Relaxed structures from a DFT study of these cases:
- solid Al(NMe3)H3; molecular crystal, 1 formula unit per primitive cell, hypothetical packing copied from the Ga analogue
- gaseous Al(NMe3)H3; 1 formula unit per primitive cell, hypothetical packing copied from the Ga analogue

They can include metastable forms, forms that only their symmetry keeps from distorting, and reference structures, such as a clean host or a free molecule. Many lattices were held, and may come from another functional.

The crystal (AlC3H12N), relaxed in rev-vdW-DF2 with the lattice free:
{"group": "R3m", "cell": {"a": 9.217, "c": 6.646}, "sites": [["Al", "3a", 0, 0, 0.8166], ["C", "9b", 0.0877, 0.1753, 0.1955], ["H", "9b", 0.0881, 0.1763, 0.3616], ["H", "9b", 0.1971, 0.0985, 0.7626], ["H", "18c", 0.0227, 0.2406, 0.141], ["N", "3a", 0, 0, 0.1199]]}

A free molecule (1 Al, 3 C, 12 H and 1 N atoms), relaxed in rev-vdW-DF2:
17
pbc="F F F"
H 1.785 -0.302 -1.31
H 1.407 -1.588 -0.108
H 0.377 -1.395 -1.557
H 0.268 1.637 -1.497
H -1.109 0.504 -1.74
H -1.177 1.715 -0.427
H 1.691 1.371 0.504
H 0.216 1.455 1.532
H 1.314 0.051 1.667
H -2.2 0.183 1.589
H -0.51 -1.977 1.797
H -2.095 -1.68 -0.43
C 0.975 -0.86 -0.808
C -0.516 1.045 -0.991
C 0.882 0.784 0.974
N 0.095 0.069 -0.059
Al -1.402 -1.014 0.863
